Relaxed structures: amorphous Si61Mg39 oxynitride with 55% N

A learned potential made each cell by melting and quenching, and DFT then relaxed it at 0 K.

A cell of the glass, with its volume free (Mg18N32O26Si28), relaxed in r2SCAN+rVV10:
104
Lattice="10.5915 0 0 0 10.5915 0 0 0 10.5915" pbc="T T T"
Si 7.351 8.76 0.007
Si 3.369 2.89 0.058
Si 4.649 8.416 0.218
N 4.916 2.085 0.37
N 4.796 6.73 0.368
Si 9.923 7.634 0.43
N 2.341 1.536 0.506
N 0.629 4.134 0.505
N 8.916 9.011 0.524
N 3.186 9.195 0.513
Si 3.385 5.901 0.956
N 5.994 9.167 0.982
Si 8.476 4.848 1.069
N 6.811 4.99 1.056
Mg 4.035 0.498 1.308
O 10.486 0.626 1.251
N 3.564 4.194 1.263
N 9.371 6.292 1.34
Mg 5.533 3.579 1.597
N 0.542 8.023 1.666
Si 1.318 1.145 1.813
Si 2.214 8.57 1.808
N 9.114 3.822 2.309
Si 0.307 3.912 2.254
N 2.964 7.039 2.28
Mg 9.93 9.671 2.288
N 2.016 10.225 2.65
Si 10.44 6.67 2.673
N 1.089 2.499 2.916
N 0.888 5.353 3.059
Mg 3.026 3.329 3.199
Mg 5.86 8.933 3.166
N 4.076 1.328 3.274
N 6.357 2.935 3.326
Si 8.026 3.361 3.573
Si 2.454 6.185 3.726
O 9.619 7.354 3.887
Si 3.2 10.562 3.864
N 6.696 0.105 4.096
Si 5.581 1.584 4.052
O 8.74 1.967 4.083
O 4.145 9.259 4.068
N 3.663 5.016 4.167
N 9.747 10.175 4.169
Si 8.388 0.398 4.47
O 6.385 7.611 4.529
Mg 5.747 4.449 4.623
Mg 0.118 1.847 4.724
N 7.9 4.582 4.777
Mg 8.148 6.65 4.883
N 1.842 7.31 4.877
Mg 0.048 8.65 5.117
O 2.547 0.055 5.374
N 5.37 1.559 5.782
Mg 3.177 8.539 5.807
Si 6.368 0.232 5.858
Si 8.908 4.386 6.144
Mg 3.844 5.422 6.066
Si 6.037 7.787 6.124
O 8.003 0.491 6.189
O 9.74 3.026 6.195
O 9.817 5.716 6.334
O 0.378 0.596 6.455
Mg 1.036 6.382 6.453
N 2.196 2.632 6.556
O 5.409 4.35 6.608
O 4.57 7.184 6.577
Si 1.926 0.958 6.663
N 5.837 9.435 6.698
O 7.36 7.144 6.76
O 10.22 8.143 7.111
Mg 9.45 1.41 7.209
O 2.465 5.287 7.345
Mg 4.199 1.94 7.438
O 7.955 4.646 7.499
Si 2.217 3.728 7.848
O 2.073 7.957 7.786
O 2.806 0.363 7.879
Si 6.393 4.299 7.882
Mg 8.855 6.693 7.88
Si 0.606 8.286 8.411
Si 5.808 9.621 8.377
Mg 3.534 6.838 8.561
O 5.331 0.555 8.744
N 6.669 2.792 8.668
O 0.689 4.278 8.69
N 3.319 3.199 8.982
O 5.83 5.374 8.967
N 9.684 1.944 9.147
O 4.803 8.552 9.09
O 7.263 9.517 9.098
O 0.515 9.644 9.283
N 10.492 6.942 9.485
Si 8.134 2.632 9.576
Mg 2.258 10.52 9.681
Si 5.964 1.671 9.792
Si 10.351 3.382 9.82
Si 0.964 5.53 10.011
O 7.309 7.175 10.045
N 8.806 4.086 10.126
Mg 9.662 0.123 10.186
N 2.436 6.17 10.166
O 7.472 1.378 10.472
Si 6.22 5.995 10.457

A cell of the glass, with its volume free (Mg18N32O26Si28), relaxed in r2SCAN+rVV10:
104
Lattice="10.6445 0 0 0 10.6445 0 0 0 10.6445" pbc="T T T"
Mg 9.561 6.967 0.147
O 0.591 2.559 0.247
Mg 5.685 10.642 0.284
O 8.012 2.195 0.381
N 9.499 10.567 0.357
O 2.243 4.606 0.628
Si 3.928 4.91 0.736
Si 1.747 8.106 0.916
O 2.008 9.802 0.893
N 3.074 1.916 0.963
Si 1.751 2.977 1.264
N 9.571 5.185 1.27
Si 3.64 9.296 1.326
O 6.49 6.675 1.428
O 0.345 7.542 1.405
O 8.282 8.333 1.385
Si 8.814 9.86 1.66
N 3.067 7.847 1.958
Mg 0.798 5.368 2.125
N 4.622 10.441 2.149
O 7.305 10.605 2.126
Mg 7.522 2.116 2.262
Si 4.035 1.47 2.41
N 5.509 2.28 2.434
N 4.28 4.835 2.428
Si 7.38 7.449 2.526
Si 5.702 3.927 2.635
O 1.398 3.491 2.716
N 7.331 4.15 2.764
Si 8.809 5.046 2.78
O 9.79 9.72 2.943
Si 6.003 10.039 3.099
Mg 10.328 7.731 3.296
N 6.287 8.414 3.442
N 8.498 6.667 3.505
Mg 3.36 6.629 3.575
N 3.258 1.56 3.893
N 1.224 6.325 3.959
Mg 2.683 3.583 4.2
N 9.638 4.346 4.161
O 5.868 0.153 4.53
N 0.586 0.753 4.615
Si 9.958 10.324 4.554
N 8.505 0.389 4.962
Si 2.224 0.673 5.005
Si 0.308 5.205 4.951
Mg 10.342 2.53 5.074
Mg 7.794 4.931 5.13
N 6.083 6.115 5.131
Si 5.93 7.771 5.093
O 10.174 8.773 5.148
O 4.271 7.938 5.307
O 2.56 9.679 5.275
Mg 4.74 1.673 5.455
O 1.208 3.913 5.499
N 6.155 3.44 5.635
O 3.744 4.639 5.578
Mg 1.041 7.684 5.72
Si 7.126 10.45 5.659
Mg 8.746 7.55 5.921
Si 5.296 4.916 6.033
N 6.946 8.78 6.107
N 10.497 6.125 6.296
N 2.871 1.419 6.418
Si 3.379 8.81 6.436
O 8.685 2.783 6.617
Si 7.034 2.6 6.767
N 6.467 0.917 6.864
Mg 2.505 4.237 7.07
N 8.127 6.007 7.21
O 0.446 2.085 7.266
N 2.181 8.03 7.35
O 4.391 9.486 7.513
N 5.441 5.219 7.748
Si 1.947 1.511 7.813
Si 9.738 5.762 7.8
Si 9.735 2.695 7.923
Mg 6.264 9.102 8.111
Si 6.87 6.147 8.292
N 6.553 2.815 8.423
O 2.006 5.521 8.443
Si 6.141 1.186 8.57
Si 1.428 7.039 8.559
N 9.864 4.195 8.651
O 1.75 0.239 8.84
N 2.558 2.801 8.773
O 9.287 1.47 8.858
N 10.386 6.916 8.907
Mg 3.04 9.36 9.016
Si 5.757 4.156 9.096
N 6.548 7.546 9.232
N 7.046 0.09 9.478
O 4.699 1.152 9.452
Mg 1.105 4.159 9.547
N 6.933 5.158 9.847
Si 3.662 2.367 9.968
O 2.005 7.806 9.962
Si 8.443 0.893 10.111
N 4.635 3.718 10.316
Mg 8.646 4.03 10.511
Si 6.069 6.568 10.517
O 4.375 9.284 10.522
Mg 0.775 0.537 10.555
O 4.454 6.258 10.64

A cell of the glass, with its volume free (Mg17N30O26Si27), relaxed in r2SCAN+rVV10:
100
Lattice="10.3932 0 0 0 10.3932 0 0 0 10.3932" pbc="T T T"
Si 9.486 2.983 0.036
Si 7.588 1.182 0.09
N 0.726 3.437 0.191
O 1.367 0.373 0.57
N 8.035 7.127 0.705
O 2.675 7.959 0.712
N 7.485 9.873 0.661
N 5.925 1.287 0.789
Si 8.738 8.716 0.806
Si 4.849 2.557 0.917
N 8.287 2.401 1.146
Si 9.097 5.824 1.12
Mg 1.896 2.157 1.219
O 5.475 4.05 1.197
Mg 6.24 5.953 1.191
O 4.734 9.309 1.213
Mg 2.397 6.058 1.433
N 0.25 6.593 1.595
Si 6.073 10.202 1.622
Mg 2.348 9.46 1.938
N 3.769 2.256 2.161
O 9.297 8.901 2.415
N 8.502 4.863 2.475
Si 8.136 3.185 2.589
O 5.896 7.112 2.771
O 3.604 5.604 2.909
Si 10.338 7.693 2.98
Mg 4.79 3.792 3.151
N 6.358 10.109 3.349
N 1.605 1.943 3.441
Si 3.196 1.506 3.547
O 9.412 2.476 3.517
N 6.869 2.854 3.641
Mg 7.426 8.082 3.606
N 1.45 8.223 3.654
O 0.477 4.613 3.779
Si 4.869 6.371 3.756
N 3.38 10.101 3.786
Si 9.334 5.308 3.899
Si 0.502 2.943 4.08
N 9.277 6.953 4.101
Si 5.058 0.022 4.434
Mg 7.872 1.128 4.364
Mg 2.205 6.332 4.402
N 5.696 5.145 4.577
N 4.493 1.652 4.709
Si 2.148 9.337 4.819
Si 6.847 4 4.88
O 4 7.077 4.901
N 8.484 4.6 5.291
O 1.041 10.319 5.517
O 7.001 7.864 5.59
N 3.403 3.844 5.716
N 0.557 3.086 5.861
O 5.682 10.103 5.941
O 8.578 1.933 5.985
Si 4.56 2.677 6.008
Mg 8.412 6.652 6.112
O 6.147 3.216 6.236
O 2.957 8.92 6.245
Si 9.252 3.362 6.298
Mg 4.447 5.631 6.267
N 1.616 5.755 6.259
Si 1.912 4.119 6.45
Si 6.919 9.154 6.547
O 8.35 9.938 6.503
O 9.99 7.518 6.81
Mg 10.232 9.399 6.829
Mg 1.4 1.389 6.877
Si 0.802 6.64 7.392
O 4.273 1.951 7.507
O 3.973 6.842 7.74
Si 3.197 8.335 7.746
Mg 8.501 1.166 7.79
N 8.816 3.65 7.879
N 2.083 3.461 8.083
O 7.909 6.189 8.065
O 6.542 9.012 8.104
O 0.655 0.231 8.194
Mg 6.708 3.492 8.19
O 1.68 7.815 8.201
N 4.872 4.478 8.407
Mg 5.317 0.255 8.583
Si 3.742 3.202 8.55
Si 8.998 5.132 8.679
N 0.265 5.662 8.713
O 6.877 1.56 8.873
N 3.852 9.273 8.966
Si 4.167 5.86 9.164
Mg 6.983 7.503 9.256
Si 1.405 4.458 9.411
N 9.296 1.337 9.701
Si 0.187 0.138 9.803
N 2.703 5.419 9.93
O 3.807 2.48 9.998
N 9.929 8.984 10.044
N 5.096 6.928 10.136
Mg 0.926 7.513 10.085
N 8.75 4.645 10.273
Si 4.139 8.362 10.39
